Relaxed structures: F-43m SiC(110) on Fd-3m La2Zr2O7(110)

6 cells of SiC(110) on 1 of La2Zr2O7(110), with [1-1-1] along [1-10]; the film is strained by +1.2% and +1.2% in the plane and −0.2% along its normal. The learned potential PET-MAD placed the film on the substrate, for up to three pairs of terminations. DFT then relaxed up to 6 Å on each side of the interface, with the rest of the substrate held and the rest of the film rigid, and the same atoms of each slab alone.

The strained slab of F-43m SiC(110) alone (72 C and 72 Si atoms), relaxed in r2SCAN+rVV10:
144
Lattice="7.6252 0 0 0 10.7837 0 0 0 30.24" pbc="T T F"
C 5.607 0.912 6.714
C 3.065 2.709 6.714
C 0.523 4.507 6.714
C 5.607 6.304 6.714
C 3.064 8.102 6.714
C 0.523 9.899 6.714
Si 7.361 0.698 6.929
Si 4.82 2.495 6.929
Si 2.278 4.292 6.929
Si 7.362 6.089 6.929
Si 4.819 7.887 6.929
Si 2.277 9.684 6.929
C 0.512 1.795 8.197
Si 2.4 1.768 8.161
C 5.595 3.592 8.197
Si 7.483 3.565 8.161
C 3.054 5.39 8.197
Si 4.941 5.362 8.162
C 0.511 7.188 8.197
Si 2.399 7.16 8.161
C 5.595 8.984 8.197
Si 7.482 8.958 8.161
C 3.054 10.781 8.197
Si 4.941 10.754 8.161
C 5.571 0.862 9.749
C 3.03 2.66 9.75
C 0.488 4.457 9.749
C 5.572 6.254 9.75
C 3.03 8.051 9.75
C 0.488 9.849 9.749
Si 7.475 0.86 9.763
Si 4.934 2.656 9.763
Si 2.392 4.454 9.763
Si 7.476 6.252 9.762
Si 4.934 8.049 9.763
Si 2.392 9.846 9.763
C 0.496 1.772 11.285
Si 2.399 1.767 11.281
C 5.58 3.569 11.284
Si 7.483 3.564 11.281
C 3.038 5.366 11.285
Si 4.941 5.362 11.281
C 0.496 7.163 11.285
Si 2.399 7.159 11.281
C 5.579 8.961 11.284
Si 7.483 8.956 11.281
C 3.037 10.758 11.284
Si 4.941 10.754 11.281
C 5.578 0.87 12.819
Si 7.48 0.865 12.819
C 3.036 2.667 12.819
Si 4.939 2.662 12.819
C 0.494 4.464 12.819
Si 2.397 4.46 12.819
C 5.578 6.261 12.819
Si 7.48 6.257 12.819
C 3.036 8.059 12.819
Si 4.939 8.054 12.819
C 0.494 9.856 12.819
Si 2.397 9.851 12.819
C 0.494 1.768 14.354
Si 2.397 1.764 14.354
C 5.578 3.566 14.354
Si 7.48 3.561 14.354
C 3.036 5.363 14.354
Si 4.939 5.358 14.354
C 0.494 7.16 14.354
Si 2.397 7.155 14.354
C 5.578 8.957 14.354
Si 7.48 8.953 14.354
C 3.036 10.755 14.354
Si 4.939 10.75 14.354
C 5.578 0.87 15.888
Si 7.48 0.865 15.888
C 3.036 2.667 15.888
Si 4.939 2.662 15.888
C 0.494 4.464 15.888
Si 2.397 4.46 15.888
C 5.578 6.261 15.888
Si 7.48 6.257 15.888
C 3.036 8.059 15.888
Si 4.939 8.054 15.888
C 0.494 9.856 15.888
Si 2.397 9.851 15.888
C 0.494 1.768 17.423
Si 2.397 1.764 17.423
C 5.578 3.566 17.423
Si 7.48 3.561 17.423
C 3.036 5.363 17.423
Si 4.939 5.358 17.423
C 0.494 7.16 17.423
Si 2.397 7.155 17.423
C 5.578 8.957 17.423
Si 7.48 8.953 17.423
C 3.036 10.755 17.423
Si 4.939 10.75 17.423
C 5.579 0.874 18.954
Si 7.481 0.867 18.955
C 3.037 2.671 18.954
Si 4.939 2.664 18.955
C 0.495 4.468 18.954
Si 2.397 4.462 18.955
C 5.579 6.266 18.954
Si 7.481 6.259 18.955
C 3.037 8.063 18.954
Si 4.939 8.056 18.955
C 0.495 9.86 18.954
Si 2.397 9.854 18.955
C 0.491 1.765 20.491
Si 2.395 1.762 20.466
C 5.574 3.562 20.491
Si 7.478 3.559 20.466
C 3.033 5.36 20.491
Si 4.937 5.356 20.466
C 0.491 7.157 20.491
Si 2.395 7.153 20.466
C 5.574 8.954 20.491
Si 7.478 8.951 20.466
Si 4.937 10.748 20.466
C 3.033 10.752 20.491
C 5.591 0.897 22.038
C 3.05 2.694 22.038
C 0.508 4.492 22.038
C 5.591 6.289 22.038
C 3.05 8.086 22.038
C 0.508 9.883 22.038
Si 7.478 0.867 22.068
Si 4.936 2.664 22.068
Si 2.395 4.462 22.068
Si 7.478 6.259 22.068
Si 4.936 8.056 22.068
Si 2.395 9.854 22.068
Si 2.261 1.585 23.29
Si 7.345 3.382 23.29
Si 4.803 5.179 23.29
Si 2.261 6.977 23.29
Si 7.345 8.774 23.29
Si 4.803 10.571 23.29
C 3.063 0.02 23.512
C 0.521 1.818 23.512
C 5.605 3.615 23.512
C 3.063 5.412 23.512
C 0.521 7.21 23.512
C 5.605 9.007 23.512
